Relaxed structures: amorphous Hf68Zr17Al10Si5 oxynitride with 50% N

A learned potential made each cell by melting and quenching, and DFT then relaxed it at 0 K.

A cell of the glass, with its volume free (Al4Hf28N32O32Si2Zr7), relaxed in r2SCAN+rVV10:
105
Lattice="10.9793 0 0 0 10.9793 0 0 0 10.9793" pbc="T T T"
Hf 8.743 6.911 0.13
N 0.628 9.7 0.523
Hf 2.725 6.168 0.564
O 9.845 0.681 0.659
N 6.933 7.692 0.732
Zr 5.536 3.76 0.765
N 7.242 5.149 0.762
N 4.009 2.239 0.967
Al 7.447 9.401 0.98
O 9.193 8.885 1.096
N 4.525 6.712 1.335
O 1.238 1.493 1.543
O 3.707 9.53 1.503
Hf 4.714 0.253 1.589
O 7.455 2.518 1.616
N 1.872 4.634 1.689
Hf 8.997 4.627 1.919
N 6.677 10.73 1.912
N 1.899 7.487 1.974
N 9.898 6.472 2.154
Hf 0.005 8.43 2.224
Hf 2.444 2.827 2.326
Hf 6.291 6.309 2.336
Hf 10.662 0.76 2.68
O 5.366 4.38 2.779
N 9.85 3.077 2.961
Hf 3.795 8.061 2.998
Al 8.279 2.254 3.208
Hf 1.519 5.829 3.332
N 8.823 0.52 3.649
N 4.708 0.923 3.6
O 7.873 5.354 3.591
O 5.777 7.739 3.674
N 0.118 9.963 3.69
Hf 6.698 0.343 3.925
O 0.983 1.986 4.019
O 2.98 3.452 4.191
O 3.215 6.37 4.201
O 0.333 7.4 4.215
Zr 5.016 2.961 4.291
N 7.04 2.491 4.522
N 3.222 9.335 4.484
Al 10.633 3.232 4.626
O 8.578 8.407 4.639
Zr 9.397 6.443 4.693
O 0.557 4.829 4.751
Zr 9.539 10.119 5.223
Hf 1.438 8.78 5.299
O 6.093 10.1 5.309
O 9.413 4.351 5.538
Hf 7.377 4.347 5.713
Hf 6.584 8.103 5.654
Hf 4.06 10.726 5.701
Hf 2.082 2.244 5.837
N 5.316 4.218 5.973
O 4.23 1.82 6.092
Hf 3.793 5.6 6.148
N 7.717 6.383 6.085
O 4.841 7.417 6.291
N 0.117 2.617 6.423
N 2.063 0.182 6.495
O 8.91 0.566 6.497
N 10.965 9.386 6.712
N 2.102 7.347 6.769
N 2.386 4.132 6.874
Zr 0.313 4.709 6.944
O 10.306 6.608 6.906
N 7.354 8.834 7.506
O 4.47 9.813 7.482
O 7.477 3.51 7.57
Si 0.97 10.477 7.636
Hf 5.514 2.613 7.675
O 6.354 0.869 7.791
Zr 9.659 1.818 7.754
Hf 8.496 7.243 7.891
Hf 3.726 7.926 7.976
N 4.203 5.886 8.257
Hf 0.712 7.52 8.337
O 9.917 4.005 8.431
O 1.787 9.378 8.664
Zr 6.148 10.095 8.688
N 10.898 0.323 8.794
N 3.908 2.534 8.934
Hf 2.927 4.368 8.864
N 1.084 5.531 8.983
N 7.522 6.184 9.335
Hf 7.993 4.102 9.527
N 9.85 7.919 9.507
O 5.041 8.417 9.606
O 8.816 2.075 9.66
Al 0.01 4.368 9.826
O 2.482 7.508 9.943
O 1.143 3.059 10.027
N 6.411 2.96 10.051
Si 4.027 1.466 10.238
Hf 5.647 6.633 10.271
Hf 9.919 9.867 10.297
O 7.817 10.224 10.307
N 2.688 0.404 10.365
N 5.432 0.445 10.488
Hf 0.824 1.201 10.584
O 4.196 4.917 10.612
Hf 2.456 9.404 10.827
Hf 7.432 1.285 10.948
O 9.659 4.759 10.893

A cell of the glass, with its volume free (Al4Hf28N32O32Si2Zr7), relaxed in r2SCAN+rVV10:
105
Lattice="10.8851 0 0 0 10.8851 0 0 0 10.8851" pbc="T T T"
N 4.815 3.149 0.12
Hf 6.595 10.313 0.07
N 10.645 3.848 0.328
N 4.928 6.074 0.458
O 2.379 0.442 0.618
Hf 8.874 8.175 0.63
N 7.727 1.165 0.764
Hf 1.299 2.267 0.803
Si 6.016 7.376 0.814
Hf 3.084 7.395 1.098
N 7.139 4.079 1.205
N 9.87 9.941 1.164
O 5.109 0.476 1.266
Hf 0.58 5.355 1.44
O 4.921 8.473 1.515
N 2.273 3.795 1.616
N 10.396 7.185 1.643
Hf 6.126 2.279 1.73
Hf 9.097 3.357 1.709
O 7.33 9.526 1.805
N 10.427 1.64 1.863
N 7.249 6.982 1.977
Hf 3.488 10.392 2.316
N 2.361 8.636 2.57
Hf 8.432 0.232 2.741
O 2.599 6.101 2.726
Zr 0.177 9.141 2.678
N 10.077 4.664 2.832
Hf 6.163 5.269 2.796
N 7.793 2.197 3.194
N 4.932 3.454 3.293
N 2.04 0.432 3.404
Zr 9.135 6.391 3.417
O 9.322 8.453 3.467
Hf 6.395 8.553 3.457
Hf 2.876 4.201 3.579
Hf 0.32 1.515 3.834
N 5.248 6.693 4.039
N 7.592 5.012 4.12
N 4.506 9.618 4.065
N 9.943 10.855 4.084
O 1.185 3.405 4.186
Hf 3.385 7.417 4.232
N 7.259 10.22 4.406
Si 4.938 2.869 4.929
O 7.65 7.647 4.948
O 0.552 8.935 4.879
Zr 7.886 3.12 5.008
O 10.505 6.253 5.025
O 5.796 1.533 5.13
Hf 2.218 10.217 5.183
Al 5.59 10.653 5.238
O 9.954 2.791 5.264
Hf 8.991 9.389 5.29
N 2.386 5.608 5.434
N 3.38 2.972 5.534
Hf 0.407 4.503 5.699
O 5.756 4.009 5.877
Hf 6.813 6.061 5.85
O 2.738 8.295 5.93
N 1.045 0.744 6.087
Hf 0.852 7.425 6.25
O 3.709 0.099 6.415
N 8.374 4.823 6.746
O 8.014 2.022 6.782
Hf 3.851 4.74 6.822
O 5.063 6.319 6.828
O 9.783 8.046 6.849
Hf 10.126 1.534 6.928
O 5.92 10.064 6.927
Hf 2.536 1.778 7.086
N 9.185 10.588 7.053
O 0.892 3.13 7.228
O 7.323 7.18 7.645
N 0.466 5.807 7.719
Al 4.344 9.996 7.927
Zr 7.302 0.324 7.972
Hf 9.236 6.326 7.992
O 1.093 8.593 8.033
O 3.959 3.027 8.11
Zr 7.882 3.506 8.374
O 4.054 8.291 8.478
Hf 10.039 9.38 8.502
O 3.451 5.62 8.665
O 3.042 0.305 8.758
Zr 5.709 6.972 8.782
N 6.526 2.01 8.913
N 9.686 2.246 8.874
Hf 2.225 7.242 9.02
O 6.385 4.995 9.135
Hf 0.101 3.88 9.153
O 5.391 10.608 9.33
O 9.127 4.878 9.351
Hf 4.657 1.764 9.526
O 9.558 7.725 9.615
N 8.318 10.27 9.617
O 0.318 10.706 9.577
N 1.91 2.932 9.822
Al 2.01 10.431 10.034
N 6.702 8.113 10.362
Zr 3.153 4.383 10.486
O 2.454 8.754 10.5
Hf 9.505 0.689 10.719
Al 6 4.557 10.783
N 1.909 6.159 10.775

A cell of the glass, with its volume free (Al4Hf26N30O31Si2Zr7), relaxed in r2SCAN+rVV10:
100
Lattice="10.9008 0 0 0 10.9008 0 0 0 10.9008" pbc="T T T"
Hf 1.781 2.761 0.184
N 8.904 7.868 0.347
Al 6.132 4.904 0.38
N 2.419 0.862 0.565
N 4.548 5.769 0.698
Zr 3.588 7.693 0.67
Hf 10.888 7.483 0.81
O 10.272 5.586 0.858
N 1.643 8.822 1.026
O 8.27 1.841 1.15
Hf 4.252 10.743 1.193
O 5.199 8.835 1.371
Hf 7.256 8.877 1.489
N 0.096 2.169 1.612
O 2.218 4.153 1.587
N 7.455 4.628 1.556
N 5.808 0.94 1.794
Hf 6.629 2.867 2.339
Hf 1.592 0.751 2.515
O 2.968 7.21 2.485
Zr 8.797 5.799 2.557
N 8.188 10.312 2.573
Hf 9.471 1.114 2.939
Hf 3.617 5.335 2.906
N 3.167 10.314 2.889
N 7.769 7.586 2.95
O 4.818 3.598 3.079
Hf 0.822 3.697 3.093
N 10.777 7.544 3.089
Hf 1.626 8.715 3.162
N 0.19 10.404 3.285
N 10.142 4.84 3.801
Hf 9.279 8.955 3.838
N 2.223 2.164 3.867
N 7.843 2.297 3.857
N 1.966 5.135 4.094
Al 3.991 2.558 4.294
Hf 6.901 0.393 4.411
O 10.529 2.332 4.41
O 7.617 5.307 4.382
O 4.678 6.349 4.402
O 4.978 1.126 4.501
Hf 6.675 7.085 4.638
Hf 4.025 10.187 4.699
N 5.947 9.419 4.805
O 8.983 10.859 4.834
Zr 0.488 6.084 5.061
N 2.64 8.53 5.128
Hf 8.844 3.798 5.167
N 8.397 8.073 5.507
Zr 1.14 1.613 5.716
O 4.031 3.468 5.767
O 2.791 0.271 5.968
Hf 3.721 7.025 6.238
O 10.239 4.935 6.351
N 7.027 0.616 6.506
N 0.288 0.019 6.634
N 5.825 7.275 6.688
Zr 9.223 0.326 6.832
O 7.276 4.186 6.766
O 0.179 7.781 6.768
Hf 1.778 9.593 6.8
N 9.293 2.462 6.923
N 2.188 5.713 6.87
Zr 6.653 9.286 6.858
Al 9.273 7.842 7.082
O 1.426 2.983 7.173
Zr 3.249 3.989 7.408
Hf 7.234 2.291 7.653
Hf 6.626 5.769 7.84
O 2.826 8.127 7.794
N 8.627 9.459 7.852
O 4.997 9.869 7.896
Hf 10.538 3.765 7.985
O 5.314 2.876 8.223
N 8.463 6.651 8.217
O 4.491 5.52 8.396
Hf 1.255 6.923 8.436
O 2.486 10.696 8.583
O 10.847 5.526 9.04
Si 4.066 10.464 9.041
N 8.136 1.273 9.264
O 0.447 2.637 9.617
O 9.037 3.79 9.551
N 0.23 8.476 9.611
Si 4.709 2.565 9.708
N 3.271 3.48 9.743
Hf 9.175 9.43 9.793
N 4.822 0.852 9.921
O 6.86 5.553 9.858
Al 3.688 5.294 10.017
Hf 8.915 5.798 10.008
O 2.415 6.533 10.136
O 3.684 9.455 10.311
Hf 1.394 10.095 10.336
O 10.405 0.062 10.455
Hf 9.617 2.068 10.546
O 7.247 9.877 10.562
Hf 6.819 0.888 10.795
O 5.807 3.108 10.848

A cell of the glass, with its volume free (Al4Hf26N30O29Si2Zr6), relaxed in r2SCAN+rVV10:
97
Lattice="10.7037 0 0 0 10.7037 0 0 0 10.7037" pbc="T T T"
Hf 4.957 4.07 0.023
Al 5.759 7.101 0.146
Hf 0.85 9.459 0.077
Hf 4.056 10.295 0.084
Hf 8.352 8.738 0.169
Hf 6.938 1.437 0.261
Hf 8.372 4.284 0.509
O 4.396 8.311 0.693
N 5.032 0.996 1.215
N 9.678 5.891 1.152
N 1.591 7.336 1.196
O 1.172 2.79 1.339
O 2.371 10.098 1.349
O 6.723 3.314 1.368
O 6.891 7.61 1.463
N 9.958 9.144 1.46
O 3.837 4.016 1.777
N 7.681 0.534 2.034
O 9.36 3.142 2.287
Hf 10.557 7.28 2.419
Al 5.946 0.134 2.573
Si 0.238 2.754 2.656
Hf 3.074 8.711 2.687
O 0.216 1.081 3.044
Hf 2.638 5.338 2.973
O 4.026 6.873 3.006
Hf 9.274 10.248 3.096
Zr 4.49 2.78 3.266
Hf 6.012 7.82 3.28
N 4.919 9.508 3.275
Hf 7.74 2.349 3.379
N 0.986 3.785 3.809
O 6.269 3.786 3.829
O 7.642 8.933 3.773
O 5.859 1.299 3.927
N 1.23 6.527 3.912
N 8.807 6.16 4.147
Al 1.599 0.6 4.195
N 10.299 8.836 4.204
N 3.116 1.711 4.317
N 2.369 9.641 4.349
O 3.613 4.414 4.407
O 8.477 0.796 4.528
O 6.032 6.587 4.886
N 8.74 3.385 5.009
Hf 7.369 4.914 4.994
Zr 10.506 5.184 4.995
Hf 8.743 7.879 5.182
Zr 4.518 0.122 5.3
Hf 1.307 8.063 5.34
Hf 2.098 3.094 5.643
N 0.758 1.359 5.674
Hf 9.456 1.638 6.016
O 3.15 7.313 6.182
Hf 4.665 5.983 6.322
N 10.425 7.084 6.289
N 5.395 9.359 6.399
O 5.303 1.943 6.614
N 0.523 4.417 6.787
O 3.569 4.376 6.865
N 6.657 4.853 6.948
N 3.31 0.137 7.072
O 1.402 9.031 7.249
O 7.629 0.809 7.346
N 8.055 8.074 7.255
O 9.956 10.534 7.296
Hf 1.337 0.489 7.488
Hf 6.88 2.786 7.587
Zr 3.668 8.867 7.647
N 2.043 2.431 7.747
Hf 10.107 8.501 7.741
N 9.148 2.759 7.75
Zr 6.764 9.673 7.886
O 5.094 6.933 7.974
Si 10.088 4.128 8.138
Hf 4.01 1.914 8.251
Hf 2.213 4.622 8.343
Hf 7.304 6.317 8.335
N 9.121 5.412 8.853
O 5.046 9.882 9.046
Zr 9.237 1.032 9.086
N 5.844 2.597 9.315
O 1.964 6.37 9.322
N 0.483 4.037 9.492
O 6.861 7.887 9.647
N 0.493 0.507 9.667
N 3.297 3.553 9.715
N 10.1 8.139 9.73
O 2.606 8.844 9.664
O 3.061 0.936 9.773
N 7.817 10.443 9.912
Hf 0.031 6.128 10.149
Hf 1.564 2.363 10.176
O 6.707 5.384 10.33
N 8.651 2.484 10.386
O 4.319 6.038 10.642
Al 2.961 7.257 10.573

A cell of the glass, with its volume free (Al4Hf28N32O32Si2Zr7), relaxed in r2SCAN+rVV10:
105
Lattice="11.0086 0 0 0 11.0086 0 0 0 11.0086" pbc="T T T"
N 1.001 2.871 0.264
O 8.042 6.665 0.6
Zr 3.927 8.726 0.573
O 7.716 10.782 0.758
Zr 4.069 1.097 0.891
O 2.265 7.463 0.978
N 5.693 7.862 1.004
O 5.911 1.891 1.081
O 9.977 1.321 1.298
O 8.204 3.992 1.361
O 10.985 5.021 1.449
Hf 7.879 1.673 1.642
O 3.82 4.795 1.681
Hf 9.507 10.132 1.839
Hf 5.962 4.007 1.934
O 3.822 9.998 2.169
O 2.582 1.416 2.283
Zr 0.787 2.54 2.375
Al 9.408 4.731 2.442
Zr 1.769 6.117 2.518
Hf 6.973 7.208 2.467
N 8.397 8.723 2.774
N 6.016 5.479 3.248
O 10.907 9.271 3.163
N 8.421 0.38 3.334
O 7.306 2.791 3.292
O 8.802 6.141 3.268
N 1.844 4.137 3.446
N 4.689 2.728 3.466
N 10.142 3.446 3.534
Al 3.69 4.244 3.493
O 0.332 1.017 3.679
O 3.093 7.123 3.801
N 0.473 6.444 4.001
Zr 4.087 9.162 4.03
Hf 9.768 7.743 4.053
N 6.022 8.211 4.122
Hf 3.396 1.148 4.187
Hf 7.262 9.934 4.421
Zr 9.392 1.759 4.521
N 5.163 10.953 4.637
N 2.502 10.272 4.707
Hf 0.561 10.276 4.774
Hf 0.289 4.584 4.925
Hf 6.185 3.222 4.967
O 4.312 4.742 5.157
Hf 5.567 6.495 5.267
O 8.7 8.689 5.489
O 6.89 4.916 5.726
Hf 2.124 7.046 5.684
O 2.415 1.942 5.768
O 0.405 8.368 5.786
O 10.344 0.486 5.94
O 7.961 2.267 5.881
N 1.842 5.099 6.289
N 3.995 7.65 6.315
O 10.768 3.269 6.473
N 7.196 10.627 6.481
Hf 5.308 0.394 6.702
N 5.202 2.446 6.712
N 10.032 5.809 6.674
Zr 3.386 3.676 6.823
O 6.862 7.149 6.779
Hf 0.773 1.548 7.144
Al 10.649 7.491 7.159
Hf 8.076 5.436 7.271
Hf 7.79 8.891 7.439
Hf 8.151 1.519 7.775
N 3.996 10.453 7.911
Hf 0.562 4.729 7.956
O 1.166 6.966 7.96
N 1.177 10.725 8.078
Hf 4.37 8.426 8.231
N 1.776 2.958 8.264
N 7.609 3.621 8.337
N 9.667 8.463 8.296
N 4.252 4.439 8.46
N 10.095 1.382 8.553
O 6.269 1.102 8.782
O 8.302 10.601 8.798
Hf 5.676 3.126 8.904
Si 2.62 10.547 8.935
Hf 10.367 10.265 9.014
N 6.334 8.725 9.083
N 8.021 6.286 9.151
N 2.786 9.02 9.682
N 10.21 4.182 9.821
N 4.155 6.927 9.837
Al 2.257 2.469 9.944
Hf 1.799 7.21 9.942
N 1.85 5.089 10.088
Hf 6.68 10.554 10.078
O 2.59 0.7 10.173
Hf 8.113 4.496 10.289
Hf 6.252 6.91 10.291
Hf 9.324 7.639 10.311
Hf 10.155 2.157 10.396
Hf 3.9 4.975 10.532
O 10.946 6.688 10.513
O 8.173 2.267 10.552
O 3.925 2.765 10.553
N 6.022 4.666 10.728
Si 0.466 4.545 10.921
N 10.119 9.517 10.893
O 4.849 10.555 10.9

A cell of the glass, with its volume free (Al4Hf28N32O32Si2Zr7), relaxed in r2SCAN+rVV10:
105
Lattice="10.9619 0 0 0 10.9619 0 0 0 10.9619" pbc="T T T"
Hf 7.541 2.362 0.132
Zr 0.12 2.474 0.137
Al 9.118 10.172 0.084
O 9.262 1.073 0.344
N 7.395 9.561 0.369
O 9.892 7.159 0.728
Hf 3.998 2.802 0.78
N 1.507 6.043 0.768
O 10.214 4.193 1.068
N 3.991 4.996 1.178
N 5.861 2.348 1.315
Al 5.503 5.977 1.396
O 3.419 9.572 1.624
O 0.97 8.58 1.848
O 9.525 9.873 1.812
O 3.054 1.063 2.038
N 0.423 1.764 2.019
O 8.337 2.746 2.198
Hf 7.124 9.438 2.349
O 2.66 3.341 2.434
O 6.611 4.993 2.436
Hf 2.286 5.395 2.497
O 5.875 7.454 2.467
Hf 10.037 7.979 2.571
Si 2.395 8.687 2.605
Zr 9.555 0.9 2.687
Al 6.671 3.205 2.737
Si 1.856 1.981 2.905
O 9.33 6.092 3.036
O 7.567 0.307 3.133
Hf 9.812 4.048 3.086
Al 3.789 10.817 3.123
N 2.994 7.209 3.234
O 5.393 9.923 3.385
N 8.212 8.304 3.615
N 0.613 4.81 3.829
Hf 7.339 6.355 3.798
N 2.693 9.605 4.09
O 9.842 2.3 4.243
Zr 4.579 8.127 4.207
O 10.231 10.71 4.246
N 6.31 2.727 4.45
N 10.879 7.887 4.541
N 4.291 0.882 4.611
N 1.682 1.908 4.597
Hf 6.301 0.569 4.749
N 8.412 4.746 4.834
N 3.413 4.44 5.176
N 5.8 6.758 5.225
Hf 9.95 6.122 5.294
Hf 1.471 3.832 5.399
Zr 9.338 9.285 5.429
Hf 4.496 2.746 5.531
Hf 1.544 8.476 5.542
Zr 10.74 1.169 5.772
O 7.401 10.038 5.754
Hf 7.422 3.427 6.161
Hf 3.309 10.891 6.166
N 4.661 9.274 6.309
O 1.309 10.451 6.261
Zr 4.431 5.701 6.417
N 8.656 7.477 6.379
N 2.802 7.134 6.52
N 0.123 5.126 6.618
N 6.182 1.356 6.728
Hf 6.612 8.316 6.693
N 8.95 2.138 6.799
N 0.771 2.524 7.111
N 9.825 10.524 7.114
O 3.554 1.792 7.222
N 5.529 4.018 7.173
O 0.428 8.257 7.384
Zr 7.837 0.425 7.67
Hf 10.022 3.66 7.683
O 8.109 4.597 7.809
Hf 1.323 6.323 7.881
O 5.489 6.956 8.047
O 2.773 10.198 8.22
Hf 3.774 8.406 8.254
N 7.443 9.167 8.344
O 2.435 4.572 8.369
Hf 9.348 7.987 8.394
Hf 0.584 10.294 8.49
Hf 5.29 2.163 8.593
Hf 2.166 2.499 8.666
Hf 6.525 5.186 9.065
N 7.052 1.458 9.346
N 10.704 6.494 9.252
N 2.509 7.167 9.42
O 0.779 1.175 9.498
O 8.047 6.747 9.494
O 10.17 3.647 9.628
O 5.024 3.884 9.798
N 10.142 9.362 9.751
N 4.709 9.211 9.866
N 3.778 1.476 9.97
Hf 6.536 8.356 10.023
O 1.63 9.629 10.342
Hf 2.88 5.371 10.423
O 7.7 4.305 10.547
O 1.978 3.372 10.625
Hf 9.483 5.502 10.576
Hf 3.386 10.468 10.617
O 5.865 6.458 10.708
Hf 0.795 7.768 10.721
